Relaxed surfaces of LaTeCl (P4/nmm)

Miller indices refer to the conventional cell with roughly a = 4.5 Å, c = 8.1 Å. A slab's termination, or an adsorbate's site, needn't be the most stable one. Unless it was free, the lattice is the bulk crystal's, which may come from another functional.

A (211) slab (12 Cl, 12 La and 12 Te atoms), relaxed in r2SCAN+rVV10:
36
Lattice="9.4355 0 0 4.3601 9.1564 0 0 0 27.4952" pbc="T T F"
Cl 4.167 5.617 7.566
La 5.794 7.816 8.249
Cl 8.362 0.064 8.531
Te 8.624 6.637 8.558
Te 3.003 1.325 8.991
La 10.188 9.124 9.879
La 3.373 4.382 9.99
Cl 9.993 3.501 10.214
Te 6.246 3.138 10.587
Cl 11.146 6.522 11.121
Te 5.341 6.996 11.146
La 8.288 5.524 11.607
La 1.227 1.171 11.839
Cl 7.829 0.222 12.167
Te 8.451 8.871 12.569
Te 3.14 3.545 13.107
Cl 8.891 3.063 13.329
La 6.083 2.165 13.715
La 3.352 6.821 13.78
Cl 9.98 5.923 14.166
Te 6.295 5.441 14.388
Te 0.985 0.115 14.926
Cl 11.042 8.765 15.328
La 8.209 7.815 15.656
La 10.583 3.462 15.888
Te 4.094 1.99 16.349
Cl 7.725 2.464 16.374
Te 3.19 5.848 16.908
Cl 8.878 5.485 17.281
La 6.063 4.604 17.506
La 13.044 9.018 17.617
Te 6.432 7.661 18.505
Te 10.247 2.349 18.937
Cl 10.509 8.922 18.964
La 3.642 1.17 19.246
Cl 5.268 3.369 19.929

A (211) slab (12 Cl, 12 La and 12 Te atoms), relaxed in r2SCAN+rVV10 with the first 14 atoms held:
36
Lattice="9.4355 0 0 4.3601 9.1564 0 0 0 27.022" pbc="T T F"
Te 6.27 5.439 11.322
Te 0.985 0.093 11.76
Cl 11.071 8.769 12.034
La 10.639 3.358 12.508
La 8.232 7.874 12.544
Cl 7.8 2.463 13.019
Te 4.09 1.984 13.292
Te 3.165 5.794 13.73
Cl 8.89 5.314 14.004
La 6.052 4.419 14.514
La 12.819 9.06 14.478
Cl 9.981 8.165 14.988
Te 6.27 7.685 15.262
Te 10.421 2.339 15.7
Te 5.397 7.096 7.706
Cl 10.775 6.216 7.815
La 8.186 6.017 8.73
La 1.191 0.91 8.816
Cl 7.804 0.156 8.944
Cl 8.609 3.192 9.297
Te 8.487 9.004 9.462
Te 3.094 3.448 9.787
La 3.307 6.697 10.186
La 6.009 2.126 10.653
Cl 9.958 5.866 11.046
Cl 6.733 1.912 15.976
La 10.682 5.651 16.369
La 3.949 1.081 16.836
Te 4.162 4.33 17.235
Te 12.564 7.93 17.56
Cl 8.082 4.585 17.725
Cl 8.886 7.622 18.078
La 6.064 6.867 18.206
La 8.505 1.76 18.292
Cl 5.916 1.562 19.207
Te 1.858 0.681 19.316

A (001) slab (4 Cl, 4 La and 4 Te atoms), relaxed in r2SCAN+rVV10:
12
Lattice="4.5354 0 0 0 4.5354 0 0 0 32.1879" pbc="T T F"
Cl 3.402 1.134 8.008
La 3.402 3.402 9.827
Te 1.134 1.134 10.801
Te 3.402 3.402 13.107
La 1.134 1.134 14.098
Cl 3.402 1.134 16.096
Cl 1.134 3.402 16.092
La 3.402 3.402 18.09
Te 1.134 1.134 19.081
Te 3.402 3.402 21.387
La 1.134 1.134 22.361
Cl 1.134 3.402 24.18

A (111) slab (10 Cl, 10 La and 10 Te atoms), relaxed in r2SCAN+rVV10:
30
Lattice="6.4141 0 0 3.207 8.8738 0 0 0 29.1498" pbc="T T F"
Te 3.207 2.245 8.109
La 6.414 1.324 8.236
Cl 4.785 7.774 8.43
Cl 8.043 7.774 8.43
Te 6.414 4.385 9.079
La 3.207 5.3 9.421
La 3.207 0.071 10.688
Te 6.414 1.027 11.307
Cl 4.802 6.58 11.565
Cl 8.026 6.58 11.565
Te 3.207 3.178 11.97
La 6.414 4.128 12.349
La 3.207 7.832 13.855
Te 6.414 8.758 14.117
Cl 4.811 5.397 14.575
Cl 8.017 5.397 14.575
Te 6.414 2.035 15.033
La 3.207 2.961 15.295
La 6.414 6.666 16.801
Te 3.207 7.616 17.179
Cl 1.612 4.213 17.585
Cl 4.802 4.213 17.585
Te 3.207 0.892 17.843
La 6.414 1.849 18.462
La 3.207 5.493 19.729
Te 6.414 6.409 20.071
Cl 1.629 3.019 20.72
Cl 4.785 3.019 20.72
La 3.207 0.595 20.914
Te 3.207 8.548 21.04

A (111) slab (14 Cl, 14 La and 14 Te atoms), relaxed in r2SCAN+rVV10 with the first 14 atoms held:
42
Lattice="6.4141 0 0 3.207 8.8738 0 0 0 35.1303" pbc="T T F"
Cl 4.811 5.397 14.575
Cl 8.018 5.397 14.575
Te 6.414 2.031 14.99
La 3.207 2.958 15.349
La 6.414 6.677 16.791
Te 3.207 7.603 17.15
Cl 1.604 4.238 17.565
Cl 4.811 4.238 17.565
Te 3.207 0.872 17.98
La 6.414 1.799 18.34
La 3.207 5.518 19.781
Te 6.414 6.444 20.14
Cl 1.604 3.079 20.555
Cl 4.811 3.079 20.555
Te 3.207 2.247 8.111
La 6.414 1.326 8.234
Cl 4.785 7.775 8.433
Cl 8.043 7.775 8.433
Te 6.414 4.386 9.078
La 3.207 5.3 9.424
La 3.207 0.077 10.689
Te 6.414 1.029 11.301
Cl 4.803 6.585 11.564
Cl 8.025 6.585 11.564
Te 3.207 3.178 11.986
La 6.414 4.131 12.344
La 3.207 7.823 13.842
Te 6.414 8.763 14.134
Te 3.207 8.586 20.997
La 3.207 0.652 21.288
La 6.414 4.344 22.786
Te 3.207 5.297 23.144
Cl 1.611 1.891 23.566
Cl 4.803 1.891 23.566
Te 6.414 7.446 23.829
La 3.207 8.398 24.441
La 3.207 3.175 25.707
Te 6.414 4.089 26.052
Cl 1.629 0.7 26.697
Cl 4.785 0.7 26.697
La 6.414 7.149 26.897
Te 3.207 6.228 27.019
